Relaxed point defects in Zn2In2O5 (R3m)

Each is one defect in a periodic cell, named by the atoms that it adds and removes. Nearby atoms may have rearranged, and its site needn't be the most stable one. Unless it was free, the lattice is the bulk crystal's, which may come from another functional.

One O vacancy (In18O44Zn18, charge +2), loosely relaxed in r2SCAN:
80
Lattice="-10.2987 0 0 -5.1494 8.919 0 -1.7165 -0.991 -11.369" pbc="T T T"
Zn -5.504 -0.784 -11.354
Zn -13.749 2.037 -11.366
Zn -15.413 4.917 -11.367
Zn -8.58 4.547 -11.349
Zn -12.073 4.925 -11.313
O -8.575 0.992 -10.782
O -11.986 1.09 -10.824
O -5.196 1.095 -10.805
O -10.358 3.871 -10.815
O -6.797 3.873 -10.802
O -13.754 3.956 -10.767
O -15.349 6.915 -10.82
O -12.129 6.937 -10.811
O -8.583 5.152 -9.186
O -10.127 7.828 -9.181
O -7.034 7.833 -9.183
In -12.018 0.925 -8.661
In -5.15 0.922 -8.652
In -10.241 3.998 -8.652
In -6.925 3.996 -8.65
In -15.508 6.969 -8.661
In -8.585 0.987 -8.628
O -3.435 1.955 -8.56
In -13.737 3.962 -8.599
O -11.996 4.967 -8.644
In -11.956 6.972 -8.65
O -5.175 4.969 -8.537
O -10.319 1.992 -8.433
O -6.85 1.989 -8.362
O -13.734 7.901 -8.394
In -8.576 6.939 -8.196
O -12.036 0.889 -6.497
O -5.116 0.875 -6.495
O -10.235 4.038 -6.493
O -6.956 4.054 -6.495
O -15.559 6.976 -6.495
O -11.917 6.959 -6.492
O -8.605 0.99 -6.418
O -13.728 3.967 -6.422
O -8.585 6.939 -6.191
Zn -3.431 1.948 -5.97
Zn -10.303 1.978 -5.982
Zn -6.882 1.978 -6.035
Zn -11.997 4.97 -5.957
Zn -5.182 4.981 -5.973
Zn -13.748 7.938 -5.989
Zn -8.593 4.892 -5.765
Zn -10.364 7.958 -5.764
Zn -6.806 7.969 -5.752
O -6.838 2.001 -4.071
O -10.328 1.988 -4.008
O -3.422 1.951 -3.998
O -11.995 4.969 -3.997
O -5.174 4.984 -4.001
O -13.746 7.904 -4.011
O -8.573 4.982 -3.861
O -10.273 7.927 -3.86
O -6.868 7.93 -3.839
In -8.573 0.997 -3.094
In -5.155 1.014 -3.005
In -6.849 3.95 -3.005
In -3.428 3.968 -3.045
In -1.709 1.01 -2.911
In -10.309 3.96 -2.942
In -12.025 6.931 -2.944
In -5.131 6.934 -2.913
In -8.581 6.938 -2.824
O -6.888 0.041 -1.991
O -8.555 2.93 -1.989
O -5.149 2.972 -1.987
O -10.279 0.008 -1.878
O -12.029 2.986 -1.937
O -13.727 5.927 -1.94
O -10.322 5.931 -1.885
O -3.407 0.014 -1.833
O -6.838 5.957 -1.832
Zn -6.873 0.015 -0.065
Zn -8.574 2.964 -0.064
Zn -5.161 2.968 -0.06
Zn -9.937 0.212 -0.015

One Zn vacancy (In18O45Zn17, charge -2), loosely relaxed in r2SCAN:
80
Lattice="-10.2987 0 0 -5.1494 8.919 0 -1.7165 -0.991 -11.369" pbc="T T T"
Zn -6.857 1.99 -11.294
Zn -12.003 4.96 -11.289
O -8.645 0.954 -10.812
O -5.089 0.96 -10.8
O -13.826 3.913 -10.836
O -10.198 3.912 -10.827
O -6.86 4.036 -10.8
O -12.017 7.049 -10.828
O -12.019 1.507 -10.658
O -15.029 6.692 -10.663
O -9.016 6.689 -10.679
O -6.871 1.983 -8.965
O -12.016 4.951 -9.009
O -6.877 7.928 -8.78
In -12.026 0.999 -8.661
In -13.74 3.96 -8.7
In -10.294 3.955 -8.695
In -15.453 6.93 -8.66
In -12.024 6.94 -8.697
In -8.6 6.932 -8.675
In -8.587 0.987 -8.647
In -5.157 0.992 -8.626
In -6.867 3.963 -8.626
O -10.283 1.981 -8.308
O -3.462 1.991 -8.31
O -8.579 4.935 -8.325
O -5.154 4.932 -8.31
O -13.726 7.939 -8.311
O -10.323 7.943 -8.326
O -13.669 4.006 -6.464
O -10.368 4.015 -6.482
O -12.012 6.854 -6.483
O -8.562 6.96 -6.457
O -12.025 0.953 -6.444
O -8.516 1.033 -6.443
O -5.22 1.025 -6.423
O -6.877 3.903 -6.423
O -15.497 6.963 -6.442
Zn -10.298 2 -6.013
Zn -3.435 1.996 -5.989
Zn -8.608 4.964 -5.993
Zn -5.14 4.961 -5.989
Zn -13.721 7.924 -6.014
Zn -10.316 7.917 -5.997
Zn -6.874 1.992 -5.859
Zn -12.019 4.956 -5.896
Zn -6.888 7.933 -5.936
O -10.293 2.037 -4.049
O -3.441 1.991 -4.01
O -5.145 4.946 -4.01
O -8.597 4.961 -4.01
O -13.682 7.906 -4.05
O -10.304 7.914 -4.012
O -6.914 7.903 -3.993
O -6.86 1.987 -3.921
O -12 4.963 -3.945
In -8.618 0.969 -2.983
In -5.137 0.992 -2.99
In -1.678 0.975 -2.995
In -10.289 3.966 -2.988
In -6.857 3.974 -2.988
In -3.442 3.957 -2.989
In -12.008 6.942 -2.989
In -8.594 6.93 -2.996
In -5.143 6.977 -2.998
O -10.29 0.002 -2.072
O -6.855 -0.006 -1.983
O -3.444 0.013 -1.987
O -12.02 2.957 -1.987
O -8.578 2.979 -1.982
O -13.743 5.943 -1.988
O -6.855 5.927 -1.987
O -5.133 2.979 -1.888
O -10.281 5.951 -1.889
Zn -3.431 0.005 -0.046
Zn -12.015 2.972 -0.047
Zn -8.59 2.974 -0.044
Zn -13.732 5.955 -0.048
Zn -6.855 5.952 -0.045
Zn -12.027 8.912 -0.045

One Zn vacancy (In18O45Zn17, charge -1, atomic moments summing to 0.9 μB), loosely relaxed in r2SCAN:
80
Lattice="-10.2987 0 0 -5.1494 8.919 0 -1.7165 -0.991 -11.369" pbc="T T T"
Zn -6.864 1.991 -11.302
Zn -11.994 4.936 -11.296
O -8.678 0.932 -10.814
O -5.08 0.953 -10.793
O -13.857 3.903 -10.82
O -10.178 3.896 -10.818
O -6.86 4.071 -10.797
O -12.021 7.069 -10.816
O -14.99 6.667 -10.675
O -9.079 6.674 -10.672
O -12.04 1.576 -10.649
O -12.012 4.945 -9.076
O -6.885 1.991 -9.039
O -6.855 7.919 -8.971
In -12.031 0.99 -8.651
In -13.718 3.956 -8.661
In -10.293 3.953 -8.684
In -12.005 6.921 -8.664
In -8.59 6.944 -8.66
In -8.587 0.986 -8.644
In -5.178 1.004 -8.616
In -6.87 3.959 -8.616
In -15.446 6.926 -8.623
O -10.293 1.973 -8.313
O -3.465 1.982 -8.303
O -8.579 4.948 -8.328
O -5.146 4.929 -8.321
O -13.717 7.928 -8.33
O -10.314 7.95 -8.321
O -12.027 0.926 -6.456
O -8.507 1.032 -6.455
O -13.662 4.007 -6.456
O -10.366 4.017 -6.487
O -12.004 6.85 -6.475
O -8.537 6.974 -6.464
O -5.228 1.032 -6.421
O -6.872 3.901 -6.427
O -15.506 6.968 -6.441
Zn -10.297 1.997 -6.027
Zn -3.437 1.988 -5.98
Zn -8.6 4.966 -5.991
Zn -5.142 4.954 -5.976
Zn -13.711 7.929 -6.018
Zn -10.304 7.927 -5.983
Zn -12.01 4.953 -5.885
Zn -6.882 7.931 -5.902
Zn -6.876 1.996 -5.848
O -10.3 2.029 -4.06
O -13.688 7.91 -4.051
O -3.441 1.991 -4.002
O -5.145 4.948 -4.001
O -8.598 4.967 -4.009
O -10.299 7.912 -4.003
O -6.906 7.91 -3.969
O -6.859 1.991 -3.913
O -11.998 4.965 -3.938
In -8.618 0.973 -2.987
In -5.136 0.997 -2.988
In -1.679 0.983 -2.991
In -10.289 3.963 -2.994
In -6.857 3.978 -2.982
In -3.446 3.957 -2.988
In -12.009 6.943 -2.989
In -8.595 6.929 -2.984
In -5.138 6.973 -2.989
O -10.285 0.005 -2.06
O -6.855 -0.012 -1.978
O -3.446 0.015 -1.98
O -12.021 2.962 -1.983
O -8.587 2.983 -1.984
O -13.739 5.947 -1.981
O -6.857 5.931 -1.979
O -5.133 2.984 -1.886
O -10.281 5.948 -1.882
Zn -6.86 0.004 -0.05
Zn -3.444 0.021 -0.052
Zn -8.593 2.977 -0.051
Zn -1.738 2.967 -0.054
Zn -3.444 5.93 -0.052
Zn -6.867 5.942 -0.045

One In vacancy (In17O45Zn18, charge -3), loosely relaxed in r2SCAN:
80
Lattice="-10.2987 0 0 -5.1494 8.919 0 -1.7165 -0.991 -11.369" pbc="T T T"
Zn -6.948 7.883 -11.352
Zn -3.422 1.95 -11.269
Zn -10.294 1.984 -11.272
Zn -6.871 1.983 -11.282
Zn -5.175 4.982 -11.276
Zn -8.591 -0.978 -11.24
O -8.597 6.931 -11.06
O -5.174 0.889 -10.854
O -13.708 3.987 -10.89
O -11.982 0.915 -10.797
O -8.584 1.006 -10.801
O -10.239 3.999 -10.838
O -6.962 4 -10.849
O -15.513 6.993 -10.793
O -11.953 6.973 -10.84
O -3.441 1.963 -8.925
O -5.167 4.954 -8.892
O -6.815 2.009 -8.801
O -11.995 4.966 -8.812
O -13.721 7.885 -8.797
In -5.122 0.846 -8.661
O -10.326 2.021 -8.742
In -13.725 3.964 -8.67
In -10.186 4.071 -8.651
In -6.977 4.056 -8.657
In -11.873 6.981 -8.654
In -12.036 0.877 -8.62
In -8.574 0.997 -8.619
In -15.566 6.973 -8.617
O -8.575 5.156 -8.175
O -10.127 7.831 -8.178
O -7.009 7.85 -8.155
O -8.578 0.989 -6.467
O -12.047 1.13 -6.452
O -5.136 1.104 -6.469
O -10.4 3.941 -6.455
O -6.768 3.921 -6.462
O -13.736 3.962 -6.523
O -15.349 6.852 -6.451
O -12.099 6.873 -6.462
Zn -8.593 5.006 -6.065
Zn -10.273 7.906 -6.065
Zn -6.915 7.913 -6.07
Zn -10.332 2.022 -5.914
Zn -6.833 2.003 -5.91
Zn -3.452 2.018 -5.902
Zn -5.132 4.928 -5.908
Zn -12.037 4.952 -5.906
Zn -13.723 7.886 -5.909
O -8.595 6.942 -5.646
O -6.688 8.03 -4.066
O -10.279 1.993 -3.963
O -3.435 2.032 -3.957
O -8.595 4.758 -4.034
O -5.105 4.929 -3.962
O -13.711 7.939 -3.958
O -10.485 8.018 -4.03
O -6.879 1.971 -3.949
O -12.043 4.941 -3.944
In -8.58 6.939 -3.385
In -5.163 0.984 -2.951
In -1.697 0.987 -2.985
In -6.875 3.955 -2.961
In -5.142 6.951 -2.986
In -8.576 0.992 -2.907
In -10.29 3.958 -2.94
In -3.428 3.965 -2.895
In -12.016 6.946 -2.93
O -3.439 -0.052 -2.095
O -6.905 5.959 -2.092
O -10.253 5.968 -2.003
O -10.268 0.014 -1.947
O -6.874 0.003 -1.854
O -12.002 2.948 -1.891
O -8.58 2.962 -1.876
O -5.154 2.968 -1.9
O -13.744 5.961 -1.894
Zn -6.895 6.038 -0.111
Zn -8.52 8.848 -0.112
Zn -10.261 5.972 -0.005

One In vacancy (In17O45Zn18, charge -2, atomic moments summing to 0.9 μB), loosely relaxed in r2SCAN:
80
Lattice="-10.2987 0 0 -5.1494 8.919 0 -1.7165 -0.991 -11.369" pbc="T T T"
Zn -6.932 7.892 -11.359
Zn -10.291 1.98 -11.282
Zn -6.87 1.981 -11.28
Zn -3.421 1.953 -11.272
Zn -5.173 4.981 -11.272
Zn -8.587 -0.979 -11.244
O -8.596 6.927 -11.069
O -13.703 3.986 -10.894
O -11.98 0.905 -10.8
O -5.168 0.875 -10.849
O -8.584 1.002 -10.806
O -10.233 3.999 -10.838
O -6.968 4.003 -10.844
O -15.518 7 -10.795
O -11.94 6.975 -10.832
O -3.438 1.963 -8.921
O -5.167 4.956 -8.898
O -6.812 2.009 -8.802
O -11.991 4.968 -8.807
O -13.717 7.882 -8.794
In -5.12 0.848 -8.659
O -10.327 2.021 -8.737
In -13.724 3.966 -8.674
In -6.976 4.058 -8.65
In -12.034 0.878 -8.62
In -8.572 0.996 -8.623
In -10.183 4.071 -8.646
In -15.562 6.973 -8.614
In -11.87 6.981 -8.645
O -8.575 5.173 -8.17
O -10.113 7.828 -8.147
O -7.016 7.846 -8.145
O -8.579 0.989 -6.469
O -5.144 1.095 -6.463
O -6.78 3.928 -6.458
O -13.737 3.962 -6.523
O -12.091 6.887 -6.453
O -12.043 1.114 -6.443
O -10.39 3.948 -6.445
O -15.361 6.862 -6.443
Zn -8.598 5.008 -6.066
Zn -10.289 7.929 -6.062
Zn -6.911 7.922 -6.077
Zn -10.326 2.021 -5.918
Zn -6.844 2.005 -5.912
Zn -3.451 2.02 -5.904
Zn -5.133 4.928 -5.908
Zn -12.041 4.955 -5.905
Zn -13.726 7.894 -5.909
O -8.605 6.968 -5.654
O -10.476 8.013 -4.051
O -6.703 8.014 -4.084
O -10.278 1.984 -3.964
O -6.878 1.968 -3.951
O -3.439 2.026 -3.958
O -8.587 4.778 -4.038
O -5.11 4.926 -3.96
O -13.715 7.939 -3.953
O -12.043 4.942 -3.943
In -8.587 6.931 -3.358
In -5.163 0.993 -2.955
In -1.702 0.998 -3.001
In -6.871 3.95 -2.965
In -5.135 6.936 -2.995
In -8.576 0.988 -2.914
In -10.29 3.957 -2.946
In -3.427 3.963 -2.891
In -12.021 6.937 -2.931
O -3.431 -0.059 -2.096
O -6.905 5.97 -2.081
O -10.246 5.977 -2.008
O -10.296 -0.004 -1.948
O -6.861 -0.007 -1.865
O -12.001 2.944 -1.894
O -8.581 2.963 -1.887
O -5.151 2.967 -1.898
O -13.746 5.96 -1.891
Zn -6.893 6.008 -0.112
Zn -8.541 8.859 -0.122
Zn -10.262 5.969 -0.002

One interstitial O atom (In18O46Zn18, charge -2), loosely relaxed in r2SCAN:
82
Lattice="-10.2987 0 0 -5.1494 8.919 0 -1.7165 -0.991 -11.369" pbc="T T T"
Zn -8.696 5.031 -11.358
Zn -10.29 7.816 -11.359
Zn -13.709 1.98 -11.278
Zn -5.161 4.986 -11.264
Zn -6.903 1.972 -11.24
O -10.331 3.734 -10.952
O -12.216 7.036 -10.954
O -8.37 7.075 -10.917
O -8.66 0.947 -10.785
O -5.155 0.885 -10.808
O -11.949 0.958 -10.789
O -13.653 4.019 -10.819
O -6.981 4.025 -10.799
O -15.448 7.019 -10.784
O -10.276 5.951 -9.847
O -6.892 1.968 -8.92
O -3.414 1.975 -8.948
O -5.152 4.974 -8.946
In -10.302 4.086 -8.812
In -11.906 6.867 -8.811
In -8.684 6.877 -8.768
In -11.993 0.979 -8.628
In -8.614 0.969 -8.616
In -5.147 1.015 -8.613
In -13.757 3.952 -8.604
In -6.849 3.953 -8.603
In -15.449 6.962 -8.62
O -10.3 2.071 -8.414
O -13.654 7.877 -8.43
O -6.933 7.891 -8.413
O -12.084 4.911 -8.204
O -8.523 4.907 -8.178
O -10.309 8.008 -8.189
O -12.081 1.029 -6.457
O -15.452 6.867 -6.452
O -8.531 1.019 -6.444
O -5.134 1.131 -6.449
O -13.838 3.906 -6.435
O -6.739 3.91 -6.442
O -10.311 3.983 -6.359
O -12.012 6.924 -6.369
O -8.585 6.942 -6.365
Zn -10.317 2.053 -6.029
Zn -12.008 4.964 -5.986
Zn -8.601 4.964 -6
Zn -13.685 7.88 -6.023
Zn -10.308 7.918 -6.007
Zn -6.914 7.915 -5.991
Zn -6.838 1.999 -5.897
Zn -3.446 2.004 -5.844
Zn -5.139 4.936 -5.842
O -10.337 1.974 -4.035
O -6.83 2.002 -3.958
O -12.069 4.927 -3.959
O -8.548 4.93 -4.002
O -13.756 7.896 -4.029
O -6.842 7.943 -4.003
O -10.307 7.971 -4.005
O -3.438 1.999 -3.897
O -5.138 4.944 -3.895
In -8.592 0.983 -3.101
In -8.581 6.938 -3.078
In -1.71 0.986 -2.96
In -10.305 3.958 -3.036
In -12.023 6.931 -3.028
In -5.151 6.943 -2.956
In -5.149 0.983 -2.924
In -6.871 3.966 -2.924
In -3.427 3.967 -2.856
O -10.256 0.022 -2.007
O -6.917 0.002 -2.017
O -3.423 -0.042 -1.952
O -8.603 2.92 -2.02
O -10.282 5.952 -2.015
O -11.985 2.957 -1.888
O -5.167 2.961 -1.851
O -13.732 5.972 -1.877
O -6.896 5.972 -1.95
Zn -6.96 0.047 -0.073
Zn -10.198 0.062 -0.067
Zn -8.59 2.866 -0.078
Zn -10.236 5.986 -0.051

One interstitial O atom (In18O46Zn18, charge -1, atomic moments summing to 0.9 μB), loosely relaxed in r2SCAN:
82
Lattice="-10.2987 0 0 -5.1494 8.919 0 -1.7165 -0.991 -11.369" pbc="T T T"
Zn -10.253 7.815 -11.36
Zn -6.876 1.958 -11.279
Zn -3.413 1.961 -11.279
Zn -5.147 4.97 -11.29
O -10.284 3.772 -10.929
O -12.202 6.974 -10.882
O -8.341 7.005 -10.88
O -8.633 0.938 -10.796
O -5.145 0.862 -10.796
O -11.942 0.96 -10.784
O -13.65 4.001 -10.811
O -6.956 4.004 -10.828
O -15.425 6.992 -10.786
O -10.369 6.073 -9.941
O -6.893 1.989 -8.902
O -3.415 1.976 -8.901
O -5.18 4.959 -8.906
In -10.339 4.077 -8.806
In -8.671 6.942 -8.736
In -11.988 0.995 -8.61
In -8.609 0.986 -8.611
In -5.157 1.039 -8.604
In -13.776 3.954 -8.609
In -6.905 3.976 -8.642
In -15.455 6.944 -8.606
In -11.944 6.904 -8.645
O -10.293 2.067 -8.471
O -13.694 7.904 -8.522
O -6.906 7.912 -8.458
O -12.094 4.918 -8.23
O -8.59 4.961 -8.246
O -10.306 8.028 -8.17
O -6.798 3.928 -6.475
O -12.073 1.028 -6.444
O -8.554 1.006 -6.439
O -5.15 1.139 -6.435
O -13.847 3.916 -6.436
O -10.327 3.962 -6.414
O -15.453 6.882 -6.441
O -12.044 6.938 -6.383
O -8.568 6.961 -6.399
Zn -10.322 2.04 -5.982
Zn -12.03 4.935 -5.983
Zn -8.616 4.965 -6.038
Zn -13.722 7.9 -5.965
Zn -6.901 7.932 -5.974
Zn -10.293 7.954 -6.003
Zn -6.866 2.008 -5.902
Zn -5.174 4.932 -5.858
Zn -3.451 2.007 -5.844
O -10.322 1.969 -4.014
O -6.835 1.984 -3.957
O -12.055 4.921 -3.987
O -8.559 4.925 -4.034
O -13.741 7.908 -4.001
O -6.834 7.946 -3.996
O -10.299 7.96 -4.021
O -3.425 1.987 -3.898
O -5.136 4.938 -3.912
In -8.582 0.984 -3.058
In -8.575 6.927 -3.082
In -10.298 3.952 -3.029
In -12.011 6.92 -3.027
In -5.142 6.937 -2.958
In -5.137 0.978 -2.935
In -1.7 0.982 -2.946
In -6.87 3.958 -2.95
In -3.42 3.961 -2.884
O -10.255 0.012 -1.976
O -6.873 -0.019 -1.981
O -8.589 2.932 -2.005
O -10.276 5.944 -2.006
O -6.892 5.963 -1.972
O -3.418 -0.059 -1.939
O -11.978 2.959 -1.879
O -5.154 2.955 -1.874
O -13.714 5.964 -1.888
Zn -6.962 0.043 -0.056
Zn -8.57 2.874 -0.059
Zn -10.247 5.932 -0.058
Zn -10.176 0.058 -0.038
Zn -6.92 5.994 -0.028

One interstitial Zn atom (In18O45Zn19, charge +2), loosely relaxed in r2SCAN:
82
Lattice="-10.2987 0 0 -5.1494 8.919 0 -1.7165 -0.991 -11.369" pbc="T T T"
Zn -6.831 2.003 -11.292
Zn -12.026 4.964 -11.303
Zn -11.834 -0.886 -11.16
Zn -5.299 -0.884 -11.202
Zn -8.581 4.765 -11.2
O -8.673 0.94 -10.805
O -5.083 1.046 -10.807
O -12.017 1.078 -10.758
O -13.797 3.931 -10.836
O -10.301 3.869 -10.808
O -6.797 3.994 -10.807
O -15.374 6.89 -10.755
O -8.582 6.938 -10.814
O -12.092 6.999 -10.808
O -12.012 4.962 -8.971
O -6.893 1.964 -8.942
O -8.59 4.955 -8.857
O -10.294 7.926 -8.855
O -6.869 7.927 -8.885
In -8.609 0.974 -8.658
In -13.729 3.972 -8.684
In -12.036 0.995 -8.587
In -5.169 1.001 -8.617
In -6.873 3.94 -8.619
In -10.318 3.956 -8.616
In -15.455 6.918 -8.585
In -12.024 6.933 -8.618
In -8.584 6.933 -8.562
O -10.315 1.974 -8.322
O -3.45 1.995 -8.349
O -5.155 4.934 -8.344
O -13.745 7.915 -8.316
O -8.53 1.025 -6.459
O -5.229 0.962 -6.47
O -6.938 3.916 -6.472
O -13.664 4.011 -6.466
O -10.299 4.04 -6.466
O -11.946 6.903 -6.467
O -12.042 0.933 -6.391
O -8.591 6.931 -6.437
O -15.519 6.955 -6.39
Zn -10.273 1.985 -6.03
Zn -3.463 2.009 -6.032
Zn -5.152 4.93 -6.033
Zn -13.716 7.954 -6.031
Zn -6.889 1.978 -5.897
Zn -8.588 4.919 -5.905
Zn -12.003 4.966 -5.897
Zn -10.331 7.947 -5.907
Zn -6.887 7.927 -5.884
O -10.261 1.986 -4.04
O -6.848 1.993 -3.956
O -3.492 1.984 -4.029
O -8.556 4.943 -3.955
O -5.18 4.9 -4.03
O -11.994 4.967 -3.953
O -13.708 7.958 -4.042
O -10.294 7.957 -3.956
O -6.859 7.931 -3.915
In -1.718 1.112 -3.194
In -5.042 6.872 -3.197
In -8.681 6.878 -3.05
In -8.574 0.993 -3.013
In -5.159 1.013 -2.956
In -6.849 3.942 -2.953
In -10.298 3.965 -2.955
In -3.441 3.958 -2.984
In -12.012 6.933 -2.955
O -6.877 -0.008 -1.975
O -12.015 2.954 -1.998
O -8.589 2.958 -1.975
O -13.744 5.947 -1.998
O -10.307 -0.015 -1.864
O -3.349 -0.036 -1.882
O -5.141 2.972 -1.902
O -10.301 5.941 -1.912
O -6.851 6.027 -1.882
Zn -6.801 7.959 -1.346
Zn -6.89 0.004 -0.035
Zn -12.009 2.979 -0.047
Zn -8.593 2.954 -0.035
Zn -13.735 5.949 -0.047

One interstitial In atom (In19O45Zn18, charge +3), loosely relaxed in r2SCAN:
82
Lattice="-10.2987 0 0 -5.1494 8.919 0 -1.7165 -0.991 -11.369" pbc="T T T"
Zn -3.488 1.975 -11.363
Zn -5.184 4.915 -11.363
Zn -8.538 -0.953 -11.302
Zn -10.244 2.001 -11.304
Zn -5.022 -0.707 -11.142
Zn -12.333 4.768 -11.108
Zn -8.28 4.926 -11.143
O -10.263 4.131 -10.951
O -8.663 6.89 -10.998
O -11.86 6.885 -10.947
O -12.146 0.909 -10.832
O -8.513 1.031 -10.831
O -15.585 6.867 -10.83
O -5.187 1.14 -10.691
O -6.761 3.861 -10.696
O -13.948 3.84 -10.632
O -10.316 2.028 -9.061
O -13.7 7.888 -9.055
O -12.072 4.92 -8.935
O -8.543 5.04 -8.841
O -10.205 7.922 -8.845
In -12.033 1 -8.717
In -10.283 4.01 -8.72
In -15.45 6.918 -8.715
In -11.965 6.925 -8.72
In -8.639 0.958 -8.643
In -5.185 1.005 -8.536
In -6.871 3.928 -8.542
In -13.766 3.943 -8.442
O -6.931 1.946 -8.295
O -3.443 1.949 -8.277
O -5.182 4.963 -8.273
O -6.871 7.927 -8.281
In -8.593 6.933 -8.19
O -10.363 3.945 -6.574
O -12.058 6.899 -6.572
O -8.683 0.936 -6.48
O -11.893 1.136 -6.51
O -15.266 6.977 -6.51
O -5.178 0.937 -6.368
O -6.931 3.969 -6.374
O -13.688 3.992 -6.306
O -8.877 6.765 -6.147
Zn -6.335 8.239 -6.03
Zn -10.265 2.048 -5.853
Zn -6.911 1.961 -5.927
Zn -3.392 1.955 -5.932
Zn -8.679 4.669 -5.883
Zn -5.156 5.009 -5.937
Zn -13.66 7.931 -5.854
Zn -10.591 7.993 -5.87
Zn -12.01 4.964 -5.848
O -6.728 8.015 -4.132
O -3.422 1.927 -3.966
O -6.887 1.969 -3.958
O -5.195 4.995 -3.971
In -8.498 6.974 -4.035
O -10.276 2.032 -3.93
O -8.618 4.891 -3.938
O -11.95 4.995 -3.917
O -13.676 7.925 -3.931
O -10.356 7.927 -3.926
In -3.435 3.963 -3.025
In -8.568 0.997 -2.926
In -5.155 1.001 -2.928
In -1.701 1.019 -2.943
In -6.863 3.953 -2.933
In -5.118 6.935 -2.947
In -10.31 3.953 -2.842
In -12.029 6.93 -2.841
O -10.309 -0.01 -1.992
O -5.127 2.988 -1.967
O -6.851 -0.004 -1.874
O -3.408 0.002 -1.877
O -12.056 2.977 -1.923
O -8.574 2.98 -1.874
O -13.749 5.904 -1.924
O -6.867 5.972 -1.896
O -10.383 5.892 -1.731
In -8.624 6.922 -1.061
Zn -5.224 8.877 -0.051
Zn -5.158 2.97 -0.034

One interstitial In atom (In19O45Zn18, charge +1), relaxed in r2SCAN:
82
Lattice="-10.2987 0 0 -5.1494 8.919 0 -1.7165 -0.991 -11.369" pbc="T T T"
O -12.033 6.961 -11.288
Zn -13.687 1.959 -11.225
Zn -6.907 1.963 -11.157
O -10.286 3.916 -11.239
Zn -5.152 4.999 -11.229
O -8.544 6.956 -11.227
O -5.164 0.85 -10.779
O -13.6 4.042 -10.818
O -6.998 4.026 -10.779
O -11.92 0.907 -10.714
O -8.677 0.926 -10.695
O -15.457 7.05 -10.714
In -12.088 7.029 -9.284
In -10.27 3.885 -9.225
In -8.486 7.009 -9.222
O -6.861 1.993 -8.864
O -3.439 2.016 -8.937
O -5.135 4.933 -8.93
In -5.135 0.916 -8.628
In -12.014 0.989 -8.554
In -13.617 4.039 -8.647
In -6.938 4.027 -8.625
In -15.438 6.94 -8.553
In -8.602 0.977 -8.528
O -11.791 5.116 -8.506
O -8.77 5.101 -8.422
O -10.296 7.712 -8.442
O -10.305 2.116 -8.252
O -13.606 7.855 -8.236
O -6.967 7.865 -8.205
In -10.317 5.988 -6.956
O -5.121 1.118 -6.509
O -13.797 3.94 -6.523
O -6.782 3.912 -6.502
O -8.535 1.024 -6.376
O -12.106 1.051 -6.411
O -15.441 6.829 -6.411
O -10.33 4.07 -6.129
Zn -10.346 2.029 -5.987
O -11.961 6.822 -6.026
O -8.718 6.927 -5.98
Zn -13.691 7.872 -5.985
Zn -6.89 7.894 -5.999
Zn -6.851 1.965 -5.901
Zn -3.422 2.05 -5.829
Zn -5.146 4.933 -5.83
Zn -8.399 4.575 -5.717
Zn -10.195 8.318 -5.689
Zn -12.348 4.829 -5.625
O -6.812 7.957 -4.061
O -10.333 2.006 -4.031
O -6.809 2.022 -3.981
O -13.747 7.896 -4.027
O -3.467 2.076 -3.908
O -8.529 4.845 -3.882
O -5.09 4.884 -3.909
O -10.365 8.043 -3.861
O -12.127 4.875 -3.772
In -8.563 6.94 -3.199
In -8.597 0.985 -3.127
In -1.703 1.006 -3.04
In -10.317 3.917 -2.961
In -12.062 6.947 -3.007
In -5.131 6.941 -3.033
In -5.163 1.041 -2.878
In -6.833 3.935 -2.895
In -3.455 3.953 -2.711
O -10.279 5.954 -2.159
O -10.266 0.022 -2.053
O -3.384 -0.004 -2.126
O -6.854 5.98 -2.116
O -6.961 0.04 -2.013
O -8.592 2.876 -2.001
O -11.984 2.906 -1.807
O -5.188 2.951 -1.757
O -13.767 6.003 -1.814
Zn -3.401 0.087 -0.262
Zn -10.35 5.912 -0.281
Zn -10.156 0.069 -0.167
Zn -6.794 5.93 -0.245
Zn -7.027 0.082 -0.132
Zn -8.589 2.794 -0.116
